Relaxed structures: AlP0.75Sb0.25/AlP on AlAs0.0625P0.9375(001)

Each layer is strained to the substrate's lattice, and an alloy is one quasirandom cell.

A superlattice of the two layers (Al48P42Sb6), relaxed in r2SCAN:
96
Lattice="7.7442 0 0 0 7.7442 0 0 0 33.6817" pbc="T T T"
Al 0.111 3.841 0.59
Al 3.751 3.873 0.643
Al 7.74 0.039 0.726
Al 3.883 0.005 0.776
P 1.915 0.032 2.098
P 1.905 3.835 2.088
P 5.84 0.05 2.164
Sb 5.828 3.849 2.17
Al 1.827 5.806 3.389
Al 1.925 1.93 3.526
Al 5.983 5.963 3.62
Al 5.812 1.81 3.753
P 0.078 1.916 5.018
P 3.788 1.909 5.009
P 0.117 5.83 5.012
Sb 3.824 5.817 5.01
Al 0.166 0.002 6.406
Al 0.141 3.871 6.382
Al 3.7 0.133 6.533
Al 3.724 3.722 6.509
P 1.897 0.019 7.987
Sb 5.834 0.014 7.973
P 1.899 3.853 7.978
Sb 5.835 3.856 7.977
Al 1.912 1.919 9.372
Al 1.93 5.827 9.351
Al 5.82 1.935 9.677
Al 5.799 5.808 9.653
P 0.09 1.909 10.866
P 3.778 1.911 10.87
P 0.083 5.836 10.87
P 3.774 5.836 10.872
Al 0.162 3.854 12.163
Al 3.689 3.874 12.192
Al 0.044 0.024 12.279
Al 3.823 0.002 12.307
P 5.827 0.045 13.632
P 1.913 0.024 13.713
P 1.906 3.84 13.718
Sb 5.814 3.852 13.651
Al 1.807 5.808 15.017
Al 1.927 1.923 15.142
Al 5.962 5.967 15.098
Al 5.805 1.803 15.224
P 0.015 1.909 16.558
P 3.848 1.9 16.565
P 0.033 5.835 16.569
Sb 3.862 5.824 16.562
Al 7.74 3.862 17.918
Al 0.03 0.008 17.968
Al 3.88 3.727 18.047
Al 3.846 0.126 18.1
P 1.906 3.844 19.349
P 1.903 0.025 19.414
P 5.842 0.023 19.364
P 5.843 3.843 19.355
Al 1.934 5.793 20.716
Al 5.812 5.804 20.703
Al 5.845 1.935 20.753
Al 1.904 1.95 20.768
P 3.877 1.94 22.084
P 7.743 1.94 22.148
P 3.876 5.803 22.073
P 7.742 5.802 22.084
Al 3.874 7.742 23.446
Al 3.876 3.874 23.451
Al 7.743 3.886 23.476
Al 0.002 7.729 23.47
P 1.943 3.876 24.824
P 5.804 3.877 24.824
P 1.943 7.739 24.824
P 5.804 7.739 24.824
Al 1.938 1.937 26.186
Al 5.808 1.939 26.183
Al 1.941 5.807 26.192
Al 5.807 5.805 26.188
P 3.876 1.943 27.55
P 7.743 1.943 27.55
P 3.877 5.802 27.55
P 7.743 5.803 27.551
Al 7.734 0 28.904
Al 0.003 3.874 28.929
Al 3.873 3.876 28.923
Al 3.885 7.741 28.898
P 1.942 7.74 30.233
P 1.942 3.879 30.298
P 5.805 3.879 30.294
P 5.805 7.74 30.281
Al 1.954 1.903 31.612
Al 5.796 1.934 31.643
Al 1.938 5.845 31.636
Al 5.807 5.813 31.666
P 0.017 1.902 32.952
P 3.86 1.905 33.017
P 0.015 5.844 33.017
P 3.857 5.845 33.026
